Relaxed surfaces of SrLa7GaAl7O24 (R3)

Miller indices refer to the conventional cell with roughly a = 10.8 Å, c = 13.1 Å. A slab's termination, or an adsorbate's site, needn't be the most stable one. Unless it was free, the lattice is the bulk crystal's, which may come from another functional.

A (11-20) slab (14 Al, 2 Ga, 14 La, 48 O and 2 Sr atoms), relaxed in r2SCAN with the first 32 atoms held:
80
Lattice="7.6086 0 0 -0.0404 10.7457 0 0 0 26.3154" pbc="T T F"
O 3.789 5.399 11.671
O 3.769 10.719 11.655
Al 5.714 0 11.825
La 3.792 2.684 11.801
La 7.595 2.69 11.8
Al 1.874 5.371 11.806
Al 5.693 5.373 11.805
La 3.782 8.05 11.822
La 7.571 8.066 11.827
Al 1.854 10.744 11.824
O 7.604 0.027 11.915
O 7.584 5.346 11.984
O 2.019 3.973 13.049
O 5.563 1.411 13.087
O 5.593 6.774 13.108
O 1.967 9.301 13.067
O 2.061 1.238 13.207
O 5.559 4.1 13.225
O 5.558 9.448 13.21
O 1.971 6.627 13.259
O 7.556 2.726 14.317
O 7.577 8.026 14.382
Sr 0.003 0.004 14.509
Ga 1.88 2.67 14.509
Al 5.701 2.676 14.509
La 3.78 5.368 14.509
La 7.577 5.377 14.515
Al 1.865 8.069 14.509
Al 5.683 8.069 14.509
La 3.777 10.738 14.511
O 3.777 8.053 14.626
O 3.833 2.695 14.687
O 2.024 6.357 8.013
O 1.919 1.028 8.115
O 5.569 4.287 8.08
O 5.627 9.766 8.116
O 7.53 8.095 8.932
La 7.601 0.012 9.046
O 7.583 2.644 9.021
Sr -0.02 5.368 8.977
La 3.794 0.01 9.09
La 3.802 5.364 9.061
Ga 1.843 7.847 9.125
Al 1.866 2.49 9.221
O 3.788 2.651 9.176
Al 5.715 2.891 9.213
O 3.841 8.069 9.171
Al 5.703 8.277 9.213
O 5.745 1.249 10.226
O 1.855 4.108 10.234
O 1.796 9.542 10.214
O 5.746 6.645 10.27
O 1.823 1.471 10.695
O 5.754 3.896 10.69
O 1.78 6.854 10.72
O 5.776 9.292 10.685
O 1.798 4.214 15.643
O 5.746 6.593 15.642
O 1.841 9.518 15.647
O 5.761 1.244 15.662
O 5.775 3.95 16.133
O 1.824 6.827 16.14
O 5.706 9.296 16.107
O 1.844 1.446 16.224
Al 5.737 0.21 17.109
Al 1.863 5.178 17.146
Al 5.705 5.598 17.13
Al 1.833 10.526 17.121
O 3.788 5.371 17.187
La 3.769 8.077 17.236
O 3.781 10.735 17.196
La -0.009 2.685 17.326
La 3.806 2.682 17.255
La 7.571 8.08 17.283
O -0.019 5.394 17.351
O 7.553 10.712 17.367
O 5.687 1.674 18.233
O 1.911 3.711 18.227
O 5.652 7.066 18.216
O 1.892 9.073 18.229

A (11-20) slab (14 Al, 2 Ga, 14 La, 48 O and 2 Sr atoms), relaxed in r2SCAN with the first 32 atoms held:
80
Lattice="7.6086 0 0 -0.0404 10.7457 0 0 0 26.3183" pbc="T T F"
O 7.535 8.099 11.607
O 7.597 2.653 11.671
La 7.597 0.004 11.805
Al 1.885 2.697 11.798
Al 5.703 2.697 11.798
Sr -0.017 5.377 11.798
La 3.797 5.365 11.801
Ga 1.86 8.043 11.798
Al 5.681 8.048 11.798
La 3.76 10.741 11.798
O 3.797 2.68 11.916
O 3.813 8.068 11.977
O 5.78 1.283 13.08
O 1.835 4.09 13.078
O 5.771 6.676 13.111
O 1.746 9.524 13.079
O 1.814 1.432 13.226
O 5.758 3.949 13.223
O 5.792 9.348 13.207
O 1.77 6.801 13.291
O 3.789 5.399 14.348
O 3.769 10.719 14.331
Al 5.714 0 14.501
La 3.792 2.684 14.478
La 7.595 2.69 14.477
Al 1.874 5.371 14.482
Al 5.693 5.373 14.482
La 3.782 8.05 14.498
La 7.571 8.066 14.503
Al 1.854 10.744 14.501
O 7.604 0.027 14.592
O 7.584 5.346 14.661
O 1.858 1.68 8.087
O 5.725 3.682 8.085
O 1.847 7.028 8.073
O 5.698 9.063 8.085
O 3.785 5.35 8.938
O 3.821 0.037 8.952
La 3.804 2.684 9.007
La 3.769 8.036 8.968
O 7.592 0.01 9.13
La -0.01 2.692 9.083
O 7.585 5.372 9.079
La 7.571 8.038 9.06
Al 1.92 0.222 9.17
Al 5.679 5.151 9.19
Al 1.888 5.561 9.173
Al 5.644 10.53 9.184
O 1.945 9.313 10.087
O 5.643 1.432 10.211
O 1.955 3.902 10.164
O 5.585 6.809 10.172
O 1.969 1.2 10.678
O 5.586 4.134 10.652
O 2.013 6.546 10.65
O 5.561 9.527 10.664
O 5.601 1.471 15.617
O 1.972 3.913 15.607
O 5.625 6.825 15.63
O 1.934 9.257 15.606
O 5.593 9.473 16.048
O 2.02 1.222 16.064
O 5.608 4.129 16.067
O 1.939 6.609 16.11
Al 5.674 2.463 17.102
Al 5.672 7.854 17.09
Al 1.882 8.257 17.09
O 7.529 2.729 17.166
Ga 1.899 2.879 17.178
La 7.576 5.378 17.22
O -0.024 8.029 17.15
Sr -0.031 10.736 17.246
La 3.787 5.376 17.283
O 3.791 8.038 17.269
La 3.77 10.717 17.309
O 3.846 2.747 17.353
O 5.632 1.028 18.222
O 5.701 6.395 18.201
O 1.942 9.66 18.228
O 1.85 4.436 18.268

A (01-12) slab (14 Al, 2 Ga, 14 La, 48 O and 2 Sr atoms), relaxed in r2SCAN with the first 32 atoms held:
80
Lattice="7.6086 0 0 0 10.7744 0 0 0 26.2854" pbc="T T F"
Ga 1.84 0 11.788
Al 5.661 0 11.793
O 7.515 0.191 11.844
La 3.752 2.707 11.802
La 7.555 2.708 11.808
O 3.757 5.269 11.798
Al 1.845 5.387 11.814
Al 5.663 5.387 11.814
O 7.556 5.514 11.771
La 3.762 8.074 11.795
La 7.551 8.069 11.811
O 3.793 10.596 11.813
O 1.947 6.829 13.046
O 1.979 1.46 13.09
O 5.717 3.962 13.066
O 5.771 9.365 13.093
O 5.519 1.284 13.218
O 1.795 4.107 13.208
O 5.538 6.686 13.193
O 1.726 9.493 13.268
La 3.74 0 14.486
O 7.543 2.524 14.464
Al 1.834 2.703 14.489
Al 5.653 2.703 14.491
O 3.749 2.838 14.517
La 3.757 5.384 14.483
Sr 7.551 5.387 14.495
O 7.544 7.981 14.517
Al 1.834 8.072 14.489
Al 5.653 8.071 14.491
O 3.749 8.241 14.464
La 7.537 10.767 14.495
O 5.55 1.072 8.072
O 1.845 4.372 8.094
O 5.649 6.396 8.101
O 1.956 9.676 8.066
Sr 7.585 0.013 9.001
La 3.787 10.744 9.014
O 7.546 2.696 9.075
O 3.781 2.825 9.082
La 3.779 5.375 9.053
La 7.576 5.384 9.062
O 7.585 7.976 9.056
O 3.788 8.106 9.096
Al 5.661 2.488 9.203
Al 1.852 2.911 9.191
Al 5.682 7.867 9.205
Al 1.852 8.265 9.183
O 1.962 1.275 10.14
O 5.714 4.144 10.231
O 1.923 6.609 10.182
O 5.72 9.495 10.227
O 5.566 1.48 10.676
O 1.783 3.916 10.677
O 5.61 6.845 10.671
O 1.776 9.226 10.681
O 1.901 1.213 15.611
O 5.688 4.137 15.642
O 1.975 6.637 15.62
O 5.692 9.552 15.622
O 5.585 1.43 16.085
O 1.775 3.895 16.11
O 5.544 6.835 16.078
O 1.784 9.341 16.115
Al 1.835 0.211 17.097
Al 5.647 5.158 17.101
Al 5.636 10.559 17.099
O 7.526 0.061 17.219
La 3.727 2.697 17.228
La 7.527 2.673 17.229
Ga 1.822 5.595 17.176
La 3.718 8.094 17.234
La 7.511 8.064 17.218
O 3.733 10.729 17.227
O 3.781 5.321 17.289
O 7.468 5.477 17.308
O 1.842 1.671 18.189
O 5.661 3.66 18.196
O 5.654 9.095 18.187
O 1.842 7.154 18.262

A (10-10) slab (28 Al, 4 Ga, 28 La, 96 O and 4 Sr atoms), relaxed in r2SCAN with the first 49 atoms held:
160
Lattice="10.7744 0 0 0 13.1434 0 0 0 27.9031" pbc="T T F"
O 3.966 0.025 12.232
O 1.493 6.564 12.248
O 9.374 0.003 12.279
O 6.815 6.547 12.265
O 1.282 0.003 12.483
O 4.138 6.59 12.513
O 6.7 13.124 12.481
O 9.473 6.564 12.579
O 5.196 10.945 13.104
Al 2.703 1.091 13.168
Al 8.071 1.091 13.168
O 0.179 4.352 13.189
La 2.7 4.384 13.174
O 5.505 4.385 13.168
La 8.067 4.384 13.162
Al 2.685 7.673 13.157
Al 8.09 7.673 13.157
La 2.679 10.952 13.157
La 8.092 10.952 13.152
O 10.648 10.981 13.18
O 4.088 2.219 13.821
O 9.49 2.209 13.791
O 6.668 8.733 13.771
O 1.28 8.743 13.862
O 6.813 2.219 14.041
O 1.409 2.166 14.07
O 3.928 8.733 14.081
O 9.333 8.787 14.08
La 0.007 0.003 14.705
O 8.25 0.025 14.729
Al 0 3.292 14.728
Al 5.387 3.273 14.717
O 2.55 6.547 14.706
La 0.003 6.57 14.732
La 5.387 6.578 14.717
O 7.921 6.59 14.737
Al 0 9.853 14.706
Ga 5.387 9.878 14.717
O 2.794 13.124 14.698
Sr 5.387 13.138 14.717
O 9.353 4.406 15.342
O 3.987 4.385 15.39
O 1.428 10.928 15.376
O 6.88 10.945 15.358
O 1.313 4.362 15.591
O 6.67 4.385 15.594
O 9.525 10.971 15.624
O 4.086 10.945 15.69
O 10.583 2.183 16.214
O 0.295 6.582 7.521
O 5.763 6.627 7.529
O 4.988 13.025 7.469
O 10.434 13.097 7.569
Sr 5.344 4.462 8.399
La 0.04 4.568 8.408
La 0.017 11.094 8.489
La 5.435 11.069 8.497
Ga 5.408 1.183 8.591
Al 0.008 1.159 8.733
O 2.801 4.669 8.666
O 8.426 4.659 8.69
Al 5.382 7.765 8.729
Al 10.76 7.774 8.721
O 2.387 11.222 8.676
O 7.79 11.23 8.685
O 1.39 2.197 9.01
O 6.818 2.261 8.986
O 4.032 8.847 9.025
O 9.414 8.873 8.979
O 1.343 8.704 9.339
O 9.481 2.146 9.388
O 4.068 2.176 9.405
O 6.703 8.747 9.357
Al 2.667 3.308 9.933
Al 8.072 3.307 9.937
O 10.506 6.567 10.032
Al 2.689 9.873 9.954
Al 8.111 9.87 9.959
O 0.216 0 10.106
La 2.733 0 10.08
La 8.105 0 10.11
La 8.013 6.544 10.055
La 2.678 6.561 10.071
O 5.182 6.618 10.108
O 5.624 13.118 10.088
O 1.216 4.343 10.643
O 4.14 10.993 10.648
O 6.63 4.392 10.69
O 9.505 11.01 10.681
O 3.939 4.37 11.015
O 1.43 10.933 11.005
O 6.789 10.894 11.016
O 9.302 4.289 11.051
O 2.505 2.201 11.578
La 5.385 2.246 11.633
O 7.878 2.165 11.556
Al 5.372 5.464 11.613
Ga 10.752 5.485 11.627
O 8.216 8.749 11.554
O 2.908 8.787 11.579
La 5.396 8.822 11.644
Sr 10.773 8.804 11.649
Al 0.018 12.029 11.632
Al 5.401 12.06 11.636
La 0.008 2.242 11.657
La 2.694 2.133 16.219
La 8.079 2.137 16.216
La 2.672 8.706 16.229
La 8.091 8.715 16.238
Al 2.68 12.065 16.241
Al 8.064 12.063 16.247
O 5.217 2.222 16.326
Al 2.697 5.472 16.251
Al 8.106 5.472 16.255
O 0.164 8.763 16.308
O 5.625 8.734 16.355
O 1.284 0.027 16.824
O 4.105 6.636 16.837
O 6.689 0.051 16.919
O 9.468 6.646 16.895
O 3.917 0.011 17.217
O 6.829 6.516 17.233
O 1.461 6.594 17.176
O 9.296 13.086 17.241
O 8.28 4.344 17.75
Sr 0.048 4.351 17.793
O 2.923 4.406 17.791
La 5.431 4.407 17.793
O 7.83 10.927 17.773
O 2.478 10.98 17.793
La 5.347 10.989 17.78
La 10.756 10.973 17.792
Al 5.372 1.105 17.915
Al 0.027 7.673 17.928
Ga 10.766 1.078 17.997
Al 5.403 7.651 17.961
O 1.45 2.221 18.53
O 6.763 2.245 18.524
O 4.025 8.839 18.495
O 9.411 8.853 18.514
O 1.342 8.749 18.828
O 4.093 2.171 18.859
O 6.746 8.653 18.895
O 9.401 2.091 18.96
Al 8.09 3.229 19.148
Al 2.704 9.805 19.146
Al 2.733 3.238 19.157
O 5.028 6.312 19.195
Al 8.059 9.788 19.161
O 5.614 12.898 19.215
O 10.563 6.41 19.254
O 0.343 12.797 19.267
La 2.653 6.405 19.424
La 8.219 6.431 19.378
La 2.71 13.001 19.434
La 7.992 13.01 19.409
O 7.776 4.454 20.303
O 3.065 10.99 20.325
O 8.329 11.008 20.328
O 2.44 4.417 20.358

A (21-31) slab (21 Al, 3 Ga, 21 La, 72 O and 3 Sr atoms), relaxed in r2SCAN with the first 47 atoms held:
120
Lattice="7.6086 0 0 -0.0606 16.995 0 0 0 25.8709" pbc="T T F"
O 1.988 2.475 11.118
La 3.772 6.792 11.226
La 7.575 6.798 11.228
O 5.751 11.012 11.196
La 3.74 15.282 11.238
La 7.537 15.289 11.248
O 5.578 2.569 11.3
O 1.749 11.073 11.406
O 7.597 0.849 11.961
O 5.542 5.176 12.042
O 3.769 9.408 11.963
Al 1.885 0.85 12.095
Al 5.703 0.85 12.095
O 2.041 4.974 12.101
Al 1.854 9.339 12.082
Al 5.673 9.341 12.083
O 5.771 13.515 12.133
O 1.726 13.722 12.068
O 3.797 0.797 12.201
O 7.563 9.258 12.243
O 1.999 7.618 12.818
La 3.797 3.38 12.943
Sr 7.591 3.392 12.944
La 3.762 11.875 12.947
O 5.72 16.098 12.863
O 5.539 7.684 13.025
La 7.551 11.888 12.956
O 1.753 16.193 13.049
O 7.535 6.035 13.626
O 3.749 14.459 13.634
O 5.758 1.585 13.844
O 1.835 1.765 13.751
Ga 1.86 5.92 13.789
Al 5.681 5.926 13.791
O 5.573 10.257 13.762
Al 1.834 14.429 13.803
Al 5.653 14.431 13.804
O 1.951 10.069 13.859
O 7.544 14.427 13.898
O 3.813 5.888 13.967
O 1.947 12.667 14.524
O 5.771 4.208 14.602
La 3.76 8.479 14.645
La 3.732 16.984 14.633
La 7.534 16.99 14.634
La 7.557 8.486 14.654
O 5.538 12.76 14.706
O 4.859 15.571 7.394
O 0.87 7.158 7.551
La 3.975 13.561 7.875
La 0.141 5.052 7.951
O 2.356 0.695 8.074
O 5.857 9.206 8.064
O 5.954 3.222 8.732
O 1.643 3.463 8.708
O 2.256 11.713 8.655
O 5.421 12.002 8.722
Al 5.83 15.966 8.745
Al 1.991 7.477 8.809
O 3.718 7.701 8.772
Al 5.479 7.716 8.822
Al 1.702 16.272 8.83
O 7.549 16.293 8.753
O 2.323 14.651 9.123
O 6.035 6.076 9.218
Sr -0.028 10.486 9.18
La 3.779 1.987 9.284
La 3.94 10.278 9.496
La 0.054 1.81 9.585
O 1.757 5.984 9.731
O 5.554 14.527 9.741
O 5.436 0.164 10.033
O 1.63 8.614 10.154
O 3.833 4.306 10.265
Ga 1.864 12.676 10.293
O -0.021 12.876 10.287
Al 1.927 4.25 10.392
Al 5.693 4.204 10.359
Al 5.726 12.76 10.395
O 7.565 4.294 10.516
O 5.712 8.305 10.518
O 1.882 16.8 10.539
O 3.785 12.801 10.599
O 1.766 4.278 14.831
O 3.799 2.539 15.339
O 1.823 7.026 15.381
O -0.036 10.986 15.357
O 5.569 15.433 15.364
Al 1.824 2.507 15.486
Al 5.686 2.565 15.53
O 3.708 10.913 15.541
Al 5.606 11.025 15.487
Al 1.848 11.062 15.538
O 7.538 2.41 15.622
O 2.111 15.105 15.779
O 5.977 6.632 15.905
O 2.035 0.78 16.143
O 5.753 9.273 16.141
La 3.722 4.985 16.333
Sr 7.532 13.514 16.283
O 5.283 0.719 16.632
La -0.001 4.775 16.627
La 3.759 13.274 16.608
O 1.449 9.195 16.713
Al 5.723 16.052 17.034
Al 2.015 7.555 17.084
O 1.703 12.001 17.143
O 2.112 3.308 17.196
O 5.429 3.556 17.166
O 3.784 7.505 17.166
Al 5.508 7.852 17.166
O 5.798 11.825 17.169
O 7.466 15.962 17.161
Ga 1.655 16.274 17.229
O 1.403 6.126 17.818
La 7.38 10.324 17.945
O 4.798 14.868 17.863
La 3.614 1.77 17.962
O 6.518 8.317 18.475
O 2.61 16.829 18.626

A (2-1-13) slab (28 Al, 4 Ga, 28 La, 96 O and 4 Sr atoms), relaxed in r2SCAN with the first 64 atoms held:
160
Lattice="7.6086 0 0 -0.0202 17.0313 0 0 0 29.2474" pbc="T T F"
O 1.815 1.77 12.11
Al 1.854 5.937 12.075
Al 5.673 5.937 12.077
O 7.564 5.859 12.13
O 5.573 10.273 12.112
O 3.793 14.295 12.138
Ga 1.84 14.456 12.058
Al 5.661 14.458 12.063
O 5.74 7.69 12.846
O 1.979 16.252 12.834
La 3.777 3.385 12.917
Sr 7.571 3.391 12.927
La 3.762 11.896 12.917
La 7.551 11.897 12.934
O 1.773 7.598 13.033
O 5.519 16.126 13.01
O 2.021 5.015 13.687
O 7.556 9.459 13.702
O 5.771 13.531 13.741
O 7.563 0.665 13.801
Al 1.854 0.842 13.768
Al 5.673 0.843 13.771
O 3.769 0.979 13.753
O 5.522 5.184 13.814
O 3.757 9.236 13.804
Al 1.845 9.353 13.783
Al 5.663 9.353 13.783
O 1.726 13.708 13.867
O 1.947 11.109 14.497
O 5.751 2.555 14.575
La 3.752 6.806 14.616
La 7.555 6.808 14.622
La 3.74 15.308 14.618
La 7.537 15.304 14.629
O 1.749 2.424 14.75
O 5.538 11.02 14.681
O 5.717 8.395 15.421
O 3.749 12.897 15.397
O 1.931 16.89 15.419
O 5.573 0.049 15.511
O 3.793 4.071 15.537
Ga 1.84 4.232 15.457
Al 5.661 4.234 15.462
O 7.515 4.432 15.45
O 1.795 8.577 15.509
Al 1.834 12.744 15.474
Al 5.653 12.744 15.476
O 7.544 12.667 15.529
O 1.979 6.028 16.233
O 5.72 14.497 16.245
La 3.762 1.672 16.316
La 7.551 1.673 16.333
La 3.757 10.192 16.316
Sr 7.551 10.198 16.326
O 5.519 5.902 16.409
O 1.753 14.405 16.432
O 5.771 3.307 17.14
O 2 11.822 17.086
O 7.536 16.266 17.101
Al 1.834 7.649 17.167
Al 5.653 7.65 17.17
O 3.749 7.786 17.152
Al 1.825 16.16 17.182
Al 5.643 16.16 17.182
O 2.642 16.829 7.408
O 6.747 8.258 7.586
La 3.594 1.75 7.938
O 1.48 6.039 8.015
La 7.437 10.382 7.99
O 4.996 14.856 7.976
O 2.107 3.32 8.71
O 5.438 3.602 8.741
O 3.871 7.443 8.669
Ga 2.01 7.598 8.714
O 5.821 11.86 8.708
O 1.711 12.049 8.726
O 7.557 16.042 8.736
Al 1.661 16.365 8.748
Al 5.568 7.854 8.78
Al 5.812 16.107 8.839
O 5.335 0.742 9.216
O 1.6 9.315 9.231
La 3.816 13.37 9.259
La 0.019 4.866 9.374
La 3.73 5.041 9.534
Sr 7.568 13.587 9.585
O 1.921 0.777 9.747
O 5.674 9.309 9.756
O 5.998 6.641 10.049
O 2.197 15.151 9.969
Al 5.655 2.588 10.319
O 7.529 2.567 10.334
Al 1.853 11.083 10.311
Al 1.835 2.532 10.396
O 3.725 11.1 10.419
Al 5.633 11.065 10.393
O 3.779 2.449 10.501
O 1.765 6.981 10.514
O 7.572 10.926 10.476
O 5.555 15.461 10.487
O 1.923 4.314 11.109
O 5.721 12.783 11.195
La 7.57 0.099 11.295
O 5.551 4.218 11.318
La 7.588 8.503 11.305
La 3.746 8.578 11.273
La 3.773 17.029 11.292
O 1.744 12.648 11.382
O 3.804 6.117 11.922
O 5.735 1.533 11.964
O 1.935 10.03 11.973
O 7.547 14.681 12.007
O 1.753 3.545 17.34
O 7.5 7.428 17.298
O 5.505 12.034 17.253
O 3.724 15.98 17.261
O 1.959 0.879 17.887
La 3.727 5.045 17.935
La 7.527 4.976 17.948
La 3.723 13.507 17.872
La 7.511 13.58 17.9
O 5.576 0.799 18.03
O 5.766 9.341 17.984
O 1.738 9.221 18.161
O 3.752 2.624 18.742
O 1.934 6.601 18.749
O 7.5 11.276 18.78
Al 5.704 2.504 18.872
O 7.593 2.491 18.877
O 3.792 10.917 18.888
Ga 1.872 11.026 18.915
Al 5.627 10.985 18.904
O 5.716 15.241 18.898
Al 1.849 2.521 18.971
O 1.662 15.477 19.057
O 5.343 6.904 19.285
O 5.605 4.24 19.537
La 3.731 0.141 19.579
La 7.536 8.473 19.648
O 1.86 12.842 19.679
Sr 7.538 0.224 19.859
La 3.641 8.573 19.872
O 5.737 12.757 19.957
O 2.177 4.31 20.066
Al 1.688 5.974 20.418
Al 2.003 14.409 20.388
Al 5.433 14.402 20.42
O 2.123 1.503 20.514
O 5.399 1.6 20.546
Al 5.831 5.676 20.534
O 7.538 6.075 20.521
O 5.954 10.04 20.558
O 1.47 10.185 20.65
O 3.715 14.777 20.783
O 2.381 7.323 21.224
La 7.514 11.652 21.211
La 3.945 3.284 21.316
O 0.427 14.199 21.362
O 6.821 15.062 21.462
O 4.845 5.239 21.863

A (11-23) slab (28 Al, 4 Ga, 28 La, 96 O and 4 Sr atoms), relaxed in r2SCAN with the first 64 atoms held:
160
Lattice="7.6086 0 0 0.0202 17.0313 0 0 0 29.2497" pbc="T T F"
Al 1.874 0.87 12.081
Al 5.693 0.87 12.083
O 5.578 5.059 12.108
Ga 1.88 9.382 12.064
Al 5.701 9.38 12.069
O 1.814 13.529 12.138
O 3.789 0.989 12.15
O 7.556 9.546 12.178
O 1.992 16.126 12.814
La 3.797 3.417 12.921
Sr 7.591 3.416 12.933
O 5.812 7.633 12.858
La 3.792 11.947 12.932
La 7.595 11.945 12.938
O 5.613 16.223 13.001
O 1.766 7.699 13.065
O 3.797 14.379 13.736
O 1.77 1.55 13.814
O 5.771 1.76 13.752
O 7.584 5.87 13.773
Al 1.874 5.965 13.775
Al 5.693 5.964 13.777
O 3.79 6.133 13.805
O 5.559 10.149 13.826
O 2.019 10.356 13.761
Al 1.885 14.486 13.789
Al 5.703 14.486 13.789
O 7.597 14.62 13.788
O 2.041 4.262 14.514
O 5.758 12.738 14.527
La 3.782 0.01 14.618
La 7.571 0 14.632
La 3.78 8.531 14.624
La 7.577 8.521 14.631
O 5.542 4.321 14.716
O 1.835 12.831 14.707
O 3.813 2.397 15.43
O 5.76 6.907 15.442
O 7.584 10.933 15.4
O 1.988 15.465 15.412
Ga 1.86 2.575 15.463
Al 5.681 2.573 15.468
O 1.794 6.722 15.537
Al 1.874 11.095 15.48
Al 5.693 11.094 15.482
O 3.789 11.214 15.549
O 5.578 15.283 15.507
O 7.535 2.739 15.577
O 1.971 9.319 16.213
O 5.792 0.826 16.257
La 3.772 5.139 16.331
La 7.575 5.138 16.337
La 3.797 13.641 16.32
Sr 7.591 13.64 16.332
O 5.593 9.416 16.4
O 1.746 0.892 16.464
O 3.777 7.572 17.135
O 1.999 3.549 17.16
Al 1.865 7.678 17.188
Al 5.683 7.679 17.188
O 5.771 11.984 17.151
O 7.584 16.094 17.172
Al 1.874 16.189 17.174
Al 5.693 16.188 17.176
O 2.718 15.49 7.286
O 6.752 7.168 7.602
O 4.855 0.405 7.976
La 7.435 5.049 7.979
La 3.685 13.534 7.951
O 1.714 9.169 8.052
O 1.689 3.203 8.746
O 5.931 3.394 8.72
O 5.36 11.776 8.736
O 2.18 12.024 8.696
Ga 1.717 16.036 8.653
O 7.551 16.498 8.662
Al 5.604 7.488 8.843
Al 2.126 7.676 8.812
O 3.885 7.759 8.772
Al 5.813 16.275 8.83
O 1.638 6.006 9.167
Sr 0.02 10.46 9.217
O 5.403 14.605 9.233
La 3.832 1.936 9.331
La 3.703 10.269 9.511
La 0.015 1.82 9.646
O 5.773 5.972 9.722
O 1.934 14.558 9.772
O 2.167 0.21 10.058
O 5.975 8.641 10.164
Al 1.894 4.247 10.317
Al 5.682 12.721 10.333
O 3.766 4.232 10.378
Al 5.678 4.249 10.4
Al 1.847 12.787 10.372
O 7.551 12.765 10.385
O 0.014 4.366 10.467
O 1.79 8.256 10.478
O 3.806 12.932 10.529
O 5.605 16.933 10.481
O 1.992 11.059 11.119
O 5.727 2.519 11.17
O 1.836 2.598 11.328
La 3.83 6.734 11.298
La 0.008 6.776 11.328
La 7.609 15.245 11.287
La 3.818 15.33 11.305
O 5.571 11.14 11.364
O 0.015 0.685 11.944
O 1.989 5.291 11.96
O 3.855 9.179 11.955
O 5.785 13.78 11.99
O 7.549 7.838 17.239
O 5.571 3.279 17.283
O 1.782 11.732 17.274
O 3.748 16.388 17.282
O 5.749 5.927 17.888
La 7.567 10.319 17.941
O 2.042 14.51 17.93
La 7.536 1.727 17.97
La 3.765 1.813 17.959
La 3.764 10.244 17.951
O 1.855 6.029 18.092
O 5.586 14.555 18.099
O 1.945 8.715 18.742
O 3.803 12.678 18.739
O 5.727 0.174 18.765
O 7.568 4.176 18.752
Al 1.906 4.296 18.88
O 3.819 4.309 18.875
Al 5.69 4.325 18.934
Al 5.709 12.793 18.86
O 7.582 12.839 18.928
Ga 1.878 12.807 19.007
O 5.394 8.4 19.181
O 1.57 16.899 19.296
O 1.836 2.526 19.489
O 5.633 11.045 19.535
Sr 7.593 6.805 19.679
La 3.781 15.284 19.689
La 7.522 15.154 19.916
O 6.002 2.465 20.036
La 3.744 6.588 19.965
O 2.265 10.966 20.111
Al 5.5 0.815 20.43
Al 1.723 9.31 20.418
Al 2.033 1.107 20.518
O 5.829 5.273 20.525
O 7.588 9.255 20.526
Al 5.879 9.57 20.479
O 5.437 13.628 20.541
O 3.745 0.718 20.551
O 1.709 5.074 20.554
O 2.126 13.897 20.601
O 2.527 8.027 21.24
O 6.24 16.502 21.232
La 0.114 3.586 21.293
La 4.012 11.986 21.336
O 1.002 1.592 21.812
O 4.888 9.989 21.824

A (3-1-21) slab (21 Al, 3 Ga, 21 La, 72 O and 3 Sr atoms), relaxed in r2SCAN with the first 48 atoms held:
120
Lattice="7.6086 0 0 0.0606 16.995 0 0 0 25.8625" pbc="T T F"
O 5.778 4.314 11.135
La 3.802 0.02 11.226
La 7.591 0.003 11.226
La 3.821 8.516 11.233
La 7.617 8.505 11.23
O 2.101 12.846 11.159
O 1.855 4.226 11.317
O 5.603 12.72 11.327
O 1.79 1.587 11.975
O 3.817 5.932 11.973
O 5.6 10.125 12.049
O 7.645 14.404 12
O 5.791 1.763 12.106
Al 1.906 5.954 12.09
Al 5.724 5.954 12.09
Al 1.935 14.46 12.078
Al 5.754 14.457 12.078
O 7.617 6.035 12.196
O 2.06 10.302 12.175
O 3.85 14.537 12.23
O 2.012 7.718 12.818
La 3.817 3.422 12.933
Sr 7.611 3.412 12.94
O 5.872 16.194 12.862
O 5.634 7.626 13.007
La 3.833 11.919 12.951
La 7.635 11.914 12.953
O 1.827 16.068 13.039
O 3.833 0.803 13.623
O 7.624 9.337 13.621
O 1.854 13.504 13.741
Ga 1.88 0.883 13.785
Al 5.701 0.878 13.786
O 5.598 5.058 13.759
O 2.008 5.242 13.848
Al 1.915 9.37 13.798
Al 5.734 9.368 13.799
O 5.821 13.691 13.832
O 3.83 9.386 13.935
O 7.556 0.89 13.984
O 5.798 11.118 14.541
O 2.061 2.654 14.565
La 3.822 6.824 14.632
La 7.611 6.807 14.633
La 3.841 15.32 14.64
La 7.638 15.308 14.636
O 5.563 2.528 14.733
O 1.875 11.03 14.723
O 1.102 8.322 7.384
O 4.986 16.79 7.386
La 4.011 1.763 7.908
La 0.194 10.31 7.92
O 6.238 6.158 8.046
O 2.655 14.827 8.028
O 1.758 11.863 8.62
O 5.471 3.354 8.716
O 2.159 3.591 8.737
O 3.816 7.508 8.712
Al 2.091 7.836 8.702
O 5.904 12.024 8.719
O 0.069 16.058 8.722
Al 5.953 16.348 8.734
Al 5.581 7.543 8.817
Al 1.822 16.088 8.837
O 2.312 0.745 9.206
O 6.167 9.168 9.186
La 3.833 13.307 9.233
La 7.587 4.821 9.301
La 3.854 5 9.576
Sr 0.08 13.547 9.559
O 5.598 0.809 9.711
O 1.808 9.23 9.752
O 1.644 6.615 9.975
O 5.494 15.186 10.059
O 0.046 2.482 10.251
Al 1.903 2.593 10.336
O 3.928 10.905 10.281
Al 5.743 11.123 10.348
Al 5.767 2.544 10.404
Ga 1.988 11.064 10.361
O 3.794 2.534 10.548
O 5.749 6.964 10.512
O 1.978 15.504 10.527
O 7.585 11.015 10.559
O 1.843 8.311 15.332
O 3.846 12.843 15.315
O 0.02 4.3 15.372
O 5.676 16.853 15.358
Al 1.909 4.269 15.535
Al 5.665 4.285 15.468
Al 5.72 12.692 15.528
Al 1.859 12.791 15.487
O 3.771 4.373 15.594
O 7.572 12.877 15.551
O 5.985 8.629 15.67
O 2.218 0.221 15.958
O 2.016 14.566 16.111
O 5.845 6.001 16.164
La 7.546 1.838 16.309
La 3.666 10.29 16.375
La 3.826 2.031 16.622
O 1.581 6.017 16.629
Sr 7.63 10.51 16.669
O 5.322 14.655 16.699
Al 5.651 7.521 17.04
Al 5.89 16.291 17.047
O 3.935 7.774 17.115
O 5.379 11.791 17.14
O 7.655 16.322 17.118
O 1.643 3.253 17.155
O 5.939 3.481 17.166
Ga 2.062 7.726 17.156
O 2.176 12.051 17.156
Al 1.767 15.976 17.162
O 5.234 0.698 17.834
La 7.451 5.062 17.91
O 1.799 9.335 17.86
La 3.672 13.562 17.977
O 6.865 7.251 18.228
O 2.733 15.528 18.503
